Relaxed surfaces of Ba3SiO5 (I4/mcm)

Miller indices refer to the conventional cell with roughly a = 7.3 Å, c = 11.2 Å. A slab's termination, or an adsorbate's site, needn't be the most stable one. Unless it was free, the lattice is the bulk crystal's, which may come from another functional.

A (112) slab (18 Ba, 30 O and 6 Si atoms), relaxed in r2SCAN with the first 18 atoms held:
54
Lattice="7.6427 0 0 0 10.3224 0 0 0 26.2515" pbc="T T F"
O 3.767 1.268 11.707
O 3.767 3.893 11.707
Ba 1.143 2.581 11.857
O 6.106 2.581 12.068
O 0.672 0 12.371
Si 4.493 2.581 12.371
O 0.672 5.161 12.371
Si 4.493 7.742 12.371
O 2.881 7.742 12.675
Ba 0.201 7.742 12.886
O 5.219 6.429 13.036
O 5.219 9.054 13.036
O 4.333 2.581 14.004
Ba 2.75 0 14.274
Ba 6.572 0.697 14.274
Ba 6.572 4.464 14.274
Ba 2.75 5.161 14.274
O 1.168 2.581 14.545
Ba 4.592 7.742 7.827
O 6.963 6.452 8.235
O 6.963 9.031 8.235
O 1.793 7.742 8.388
Ba 3.674 2.581 8.525
O 4.101 0.022 8.709
O 6.224 2.581 8.703
O 4.101 5.139 8.709
Si 0.182 7.742 8.694
Si 0.12 2.581 8.899
O 0.93 1.287 9.264
O 0.93 3.875 9.264
Ba 6.104 5.247 10.28
Ba 2.331 5.874 10.271
Ba 2.331 9.61 10.271
Ba 6.104 10.236 10.28
O 0.188 7.742 10.392
O 4.644 7.742 10.751
Ba 5.343 7.742 15.598
O 0.333 6.429 15.686
O 0.333 9.054 15.686
O 2.707 7.742 15.965
Si 1.104 2.581 16.201
Si 1.106 7.742 16.291
O 5.035 0.047 16.52
O 5.035 5.114 16.52
Ba 4.346 2.581 16.589
O 7.156 2.581 16.66
O 1.858 1.236 16.795
O 1.858 3.925 16.795
Ba 7.167 5.261 17.839
Ba 7.167 10.222 17.839
O 1.006 7.742 17.936
Ba 3.329 5.935 18.136
Ba 3.329 9.548 18.136
O 4.943 7.742 18.264
